Relaxed structures: Pm-3m BaMoO3(110) on P21/m MoTe2(001)

5 cells of BaMoO3(110) on 5 of MoTe2(001), with [1-1-2] along [120]; the film is strained by +1.4% and −4.9% in the plane and +1.6% along its normal. The learned potential PET-MAD placed the film on the substrate, for up to three pairs of terminations. DFT then relaxed up to 6 Å on each side of the interface, with the rest of the substrate held and the rest of the film rigid, and the same atoms of each slab alone.

The strained slab of Pm-3m BaMoO3(110) alone (25 Ba, 25 Mo and 75 O atoms), relaxed in r2SCAN+rVV10:
125
Lattice="-6.9945 6.3308 0 -10.4918 -6.3308 0 0 0 28" pbc="T T F"
O -9.083 -3.912 6.91
O -15.378 -1.38 6.91
O -9.782 -0.114 6.91
O -4.187 1.152 6.91
O -10.482 3.685 6.91
Ba -10.245 -6.146 8.124
Ba -10.944 -2.347 8.125
Ba -5.349 -1.081 8.125
Ba -11.644 1.451 8.124
Ba -6.048 2.717 8.124
Mo -7.874 -3.64 8.187
O -13.601 -2.984 8.212
O -8.005 -1.718 8.212
Mo -14.169 -1.107 8.187
O -2.409 -0.452 8.212
Mo -8.573 0.159 8.187
O -14.3 0.815 8.212
Mo -2.978 1.425 8.187
O -8.704 2.081 8.212
Mo -9.273 3.957 8.187
O -11.875 -4.569 9.642
O -6.28 -3.303 9.642
O -12.575 -0.771 9.642
O -6.979 0.495 9.642
O -7.679 4.294 9.642
O -9.05 -3.961 9.764
O -15.345 -1.429 9.764
O -9.75 -0.163 9.764
O -4.154 1.104 9.764
O -10.449 3.636 9.764
Mo -10.518 -4.281 11.106
Ba -13.639 -3.009 11.108
O -10.857 -2.379 11.091
Ba -8.043 -1.743 11.108
O -5.261 -1.113 11.091
Mo -11.218 -0.483 11.106
Ba -2.448 -0.477 11.108
O -17.152 0.153 11.091
Ba -14.338 0.789 11.108
Mo -5.622 0.784 11.106
O -11.556 1.419 11.091
Ba -8.743 2.055 11.108
O -5.96 2.685 11.091
Mo -11.917 3.316 11.106
Mo -6.322 4.582 11.106
O -11.891 -4.593 12.545
O -6.295 -3.327 12.545
O -12.59 -0.794 12.545
O -6.995 0.472 12.545
O -7.694 4.27 12.545
O -9.093 -3.959 12.579
O -15.388 -1.427 12.579
O -9.792 -0.161 12.579
O -4.196 1.105 12.579
O -10.491 3.637 12.579
Mo -7.676 -3.638 13.998
O -13.618 -3.005 13.998
Ba -10.823 -2.371 13.999
O -8.023 -1.739 13.998
Mo -13.971 -1.106 13.998
Ba -5.227 -1.105 13.999
O -2.427 -0.473 13.998
Ba -17.118 0.161 13.999
Mo -8.375 0.16 13.998
O -14.318 0.793 13.998
Ba -11.523 1.427 13.999
Mo -2.78 1.426 13.998
O -8.722 2.06 13.998
Ba -5.927 2.693 13.999
Mo -9.075 3.959 13.998
O -11.874 -4.59 15.447
O -9.073 -3.951 15.446
O -6.278 -3.324 15.447
O -15.369 -1.419 15.446
O -12.573 -0.792 15.447
O -9.773 -0.153 15.446
O -6.978 0.474 15.447
O -4.177 1.113 15.446
O -10.472 3.646 15.446
O -7.677 4.273 15.447
Mo -10.484 -4.272 16.899
Ba -13.603 -3.003 16.886
O -10.824 -2.37 16.91
Ba -8.007 -1.736 16.886
O -5.228 -1.104 16.91
Mo -11.183 -0.474 16.899
Ba -2.412 -0.47 16.886
O -17.119 0.162 16.91
Ba -14.302 0.796 16.886
Mo -5.588 0.792 16.899
O -11.523 1.428 16.91
Ba -8.707 2.062 16.886
O -5.927 2.694 16.91
Mo -11.883 3.325 16.899
Mo -6.287 4.591 16.899
O -9.034 -3.943 18.283
O -15.33 -1.411 18.283
O -9.734 -0.145 18.283
O -4.138 1.121 18.283
O -10.433 3.653 18.283
O -11.852 -4.577 18.367
O -6.256 -3.311 18.367
O -12.552 -0.779 18.367
O -6.956 0.487 18.367
O -7.655 4.286 18.367
Mo -7.876 -3.667 19.819
O -13.621 -3.006 19.773
O -8.026 -1.74 19.773
Mo -14.171 -1.135 19.819
O -2.43 -0.473 19.773
Mo -8.576 0.131 19.819
O -14.321 0.793 19.773
Mo -2.98 1.398 19.819
O -8.725 2.059 19.773
Mo -9.275 3.93 19.819
Ba -10.234 -6.159 19.878
Ba -10.934 -2.36 19.878
Ba -5.338 -1.094 19.878
Ba -11.633 1.438 19.878
Ba -6.037 2.704 19.878
O -9.049 -3.919 21.129
O -15.344 -1.386 21.129
O -9.748 -0.12 21.129
O -4.153 1.146 21.129
O -10.448 3.678 21.129

The interface (25 Ba, 45 Mo, 75 O and 40 Te atoms), relaxed in r2SCAN+rVV10:
185
Lattice="-6.9945 6.3308 0 -10.4918 -6.3308 0 0 0 40.96" pbc="T T F"
Te -11.366 -2.703 6.763
Te -7.869 -2.703 6.763
Te -11.366 3.628 6.763
Te -7.869 3.628 6.763
Te -4.371 3.628 6.763
Te -16.612 0.441 7.336
Te -13.115 0.441 7.336
Te -9.618 0.441 7.336
Te -6.12 0.441 7.336
Te -2.623 0.441 7.336
Mo -13.113 -2.034 8.712
Mo -9.616 -2.034 8.712
Mo -6.119 -2.034 8.712
Mo -9.616 4.297 8.712
Mo -6.119 4.297 8.712
Mo -11.368 -4.321 8.915
Mo -7.871 -4.321 8.915
Mo -11.368 2.01 8.915
Mo -7.871 2.01 8.915
Mo -4.374 2.01 8.915
Te -14.87 -0.468 10.262
Te -11.373 -0.468 10.262
Te -7.876 -0.468 10.262
Te -4.378 -0.468 10.262
Te -0.881 -0.468 10.262
Te -13.115 -3.659 10.865
Te -9.617 -3.659 10.865
Te -6.12 -3.659 10.865
Te -9.617 2.672 10.865
Te -6.12 2.672 10.865
Te -13.116 -0.919 13.829
Te -6.11 -0.947 13.782
Te -2.589 -0.931 13.828
Te -6.106 5.391 13.837
Te -9.6 -0.962 13.866
Te -11.371 -4.056 14.411
Te -7.847 -4.064 14.427
Te -11.349 2.223 14.408
Te -7.857 2.258 14.414
Te -4.326 2.276 14.406
Mo -4.383 -1.603 15.725
Mo -14.848 -1.581 15.79
Mo -11.401 -1.588 15.79
Mo -7.799 -1.595 15.792
Mo -7.846 4.734 15.794
Mo -6.053 0.714 15.908
Mo -9.631 -5.602 15.952
Mo -13.092 0.71 15.979
Mo -9.582 0.687 15.983
Mo -2.59 0.7 15.984
Te -9.619 -3.124 17.327
Te -9.612 3.155 17.269
Te -13.104 -3.151 17.362
Te -6.063 -3.141 17.379
Te -6.09 3.178 17.364
Te -11.366 0.038 17.939
Te -4.372 -0.001 17.856
Te -14.877 0.115 17.87
Te -7.756 0.11 17.875
Te -0.849 0.063 17.938
O -8.213 -3.891 20.263
O -14.482 -1.411 20.345
O -3.301 1.257 20.314
O -9.627 3.87 20.291
O -9.136 -0.102 20.473
Ba -10.075 -2.331 21.201
Ba -5.194 2.779 21.213
Ba -16.328 0.243 21.332
Ba -10.779 1.617 21.265
Ba -4.471 -0.984 21.388
Mo -6.968 -3.567 21.494
O -7.15 -1.639 21.507
Mo -7.702 0.225 21.543
O -13.42 0.877 21.522
O -7.872 2.145 21.482
Mo -8.354 4.046 21.521
O -12.682 -2.917 21.588
Mo -13.232 -1.041 21.567
O -1.492 -0.36 21.584
Mo -2.05 1.496 21.552
O -10.965 -4.501 22.925
O -5.39 -3.218 22.904
O -11.658 -0.685 22.898
O -6.093 0.587 22.892
O -6.764 4.346 22.906
O -8.152 -3.867 23.046
O -14.428 -1.336 23.085
O -8.812 -0.054 23.128
O -3.254 1.184 23.074
O -9.545 3.713 23.068
Mo -9.62 -4.2 24.372
Ba -12.742 -2.938 24.407
O -9.962 -2.302 24.37
Ba -7.155 -1.675 24.397
O -4.38 -1.037 24.364
Mo -10.321 -0.405 24.37
Ba -1.553 -0.403 24.408
O -16.257 0.231 24.369
Ba -13.441 0.877 24.397
Mo -4.747 0.865 24.373
O -10.671 1.497 24.373
Ba -7.849 2.14 24.396
O -5.069 2.762 24.379
Mo -11.029 3.391 24.376
Mo -5.426 4.655 24.379
O -10.993 -4.518 25.822
O -5.403 -3.25 25.82
O -11.701 -0.722 25.813
O -6.111 0.545 25.819
O -6.801 4.347 25.82
O -8.194 -3.883 25.858
O -14.497 -1.35 25.865
O -8.908 -0.087 25.875
O -3.309 1.177 25.861
O -9.603 3.715 25.86
Mo -6.778 -3.563 27.274
O -12.721 -2.93 27.274
Ba -9.925 -2.296 27.275
O -7.125 -1.664 27.274
Mo -13.073 -1.031 27.274
Ba -4.33 -1.03 27.275
O -1.53 -0.398 27.274
Ba -16.22 0.236 27.275
Mo -7.478 0.235 27.274
O -13.42 0.869 27.274
Ba -10.625 1.502 27.275
Mo -1.882 1.502 27.274
O -7.825 2.135 27.274
Ba -5.029 2.768 27.275
Mo -8.177 4.034 27.274
O -10.976 -4.515 28.723
O -8.176 -3.876 28.723
O -14.471 -1.344 28.723
O -11.676 -0.717 28.723
O -8.875 -0.078 28.723
O -6.08 0.549 28.723
O -3.28 1.188 28.723
O -12.375 3.082 28.723
O -9.575 3.721 28.723
O -6.78 4.348 28.723
Mo -9.586 -4.197 30.175
Ba -12.705 -2.928 30.162
O -9.926 -2.295 30.186
Ba -7.11 -1.661 30.162
O -4.33 -1.029 30.186
Mo -10.285 -0.399 30.175
Ba -1.514 -0.395 30.162
O -16.221 0.237 30.186
Ba -13.405 0.871 30.162
Mo -4.69 0.868 30.175
O -10.626 1.503 30.186
Ba -7.809 2.137 30.162
O -5.03 2.769 30.186
Mo -10.985 3.4 30.175
Mo -5.389 4.666 30.175
O -10.954 -4.502 31.643
O -8.137 -3.868 31.559
O -14.432 -1.336 31.559
O -11.654 -0.704 31.643
O -8.836 -0.07 31.559
O -6.058 0.563 31.643
O -3.241 1.196 31.559
O -12.353 3.095 31.643
O -9.536 3.728 31.559
O -6.758 4.361 31.643
O -12.724 -2.931 33.049
O -7.128 -1.664 33.049
O -1.532 -0.398 33.049
O -13.423 0.868 33.049
O -7.827 2.134 33.049
Mo -6.979 -3.592 33.095
Mo -13.274 -1.06 33.095
Mo -7.678 0.206 33.095
Mo -2.083 1.473 33.095
Mo -8.378 4.005 33.095
Ba -10.036 -2.285 33.154
Ba -4.44 -1.019 33.154
Ba -16.331 0.247 33.154
Ba -10.735 1.513 33.154
Ba -5.14 2.78 33.154
O -8.151 -3.844 34.405
O -14.446 -1.311 34.405
O -8.851 -0.045 34.405
O -3.255 1.221 34.405
O -9.55 3.753 34.405
